Relaxed point defects in ZnBe3O4 (I-42m)

Each is one defect in a periodic cell, named by the atoms that it adds and removes. Nearby atoms may have rearranged, and its site needn't be the most stable one. Unless it was free, the lattice is the bulk crystal's, which may come from another functional.

One interstitial O atom (Be30O41Zn10), relaxed in r2SCAN with the lattice free:
81
Lattice="0.0081 4.0442 7.9172 -8.0506 -0.0476 -7.9011 -20.1589 -4.1331 -7.8924" pbc="T T T"
Be -26.203 -4.164 -13.828
O -23.322 -3.28 -12.914
Zn -22.209 -2.153 -11.822
O -21.047 -3.253 -10.764
Be -24.185 -2.12 -9.88
Be -20.147 -2.122 -9.878
O -23.05 -2.991 -9.012
O -19.036 -3.006 -8.976
O -25.308 -1.255 -8.964
O -21.271 -1.221 -8.986
O -17.234 -1.229 -8.986
O -13.242 -1.233 -9.013
Be -22.153 -2.107 -7.896
Be -18.14 -2.106 -7.903
Zn -24.182 -0.128 -7.886
O -10.473 -0.644 -7.046
O -17.256 -2.995 -6.82
O -21.177 -2.898 -6.798
O -23.09 -1.28 -6.799
O -19.006 -1.177 -6.82
O -15.003 -1.212 -6.821
Be -20.103 -2.06 -5.908
Be -16.135 -2.103 -5.925
Be -22.215 -0.175 -5.893
Be -18.139 -0.072 -5.926
Be -14.115 -0.091 -5.923
Be -9.916 0.142 -5.809
O -21.049 -1.001 -4.98
O -17.011 -0.963 -5.037
O -13.011 -0.991 -5.007
O -8.916 -0.913 -5.002
O -19.279 0.765 -4.978
O -15.236 0.816 -5.04
O -11.177 0.841 -4.986
O -7.133 0.863 -5.027
Zn -18.122 -2.089 -3.952
Be -16.131 -0.067 -3.954
Zn -14.106 1.934 -3.961
Be -20.15 -0.117 -3.901
Be -12.091 -0.084 -3.941
Be -8.02 -0.041 -3.939
Be -4.054 -0.032 -3.949
Zn -10.061 1.977 -3.888
O -19.241 -0.99 -2.852
O -15.253 -0.952 -2.87
O -11.201 -0.977 -2.887
O -7.164 -0.946 -2.873
O -17.019 0.816 -2.869
O -12.992 0.81 -2.879
O -8.914 0.825 -2.882
O -4.928 0.863 -2.863
Be -22.162 -0.101 -1.971
Be -18.139 -0.079 -1.962
Be -14.116 -0.07 -1.976
Be -10.061 -0.086 -2.013
Be -6.062 -0.056 -1.987
Be -16.118 1.929 -1.969
Be -12.094 1.932 -1.993
Be -8.021 1.959 -1.996
O -10.936 1.016 -1.179
O -9.134 2.83 -1.164
O -15.012 1.038 -1.075
O -6.925 1.073 -1.071
Zn -4.124 0.063 -0.123
Be -10.048 1.927 -0.095
Zn -12.088 -0.024 -0.022
Zn -8.079 -0.037 0.001
Be -14.129 1.921 0.012
Be -6.055 1.993 0.008
O -11.469 2.336 0.865
O -13.331 0.947 1.111
O -9.2 1.113 1.078
O -5.163 1.086 1.101
O -6.942 2.888 1.078
Be -8.06 2.003 1.97
Be -4.035 1.98 1.991
Be -12.284 1.799 2.099
O -4.925 3.112 2.878
Zn -10.075 1.979 3.92
O -3.156 3.139 5.051
Zn -0.037 4.038 7.883
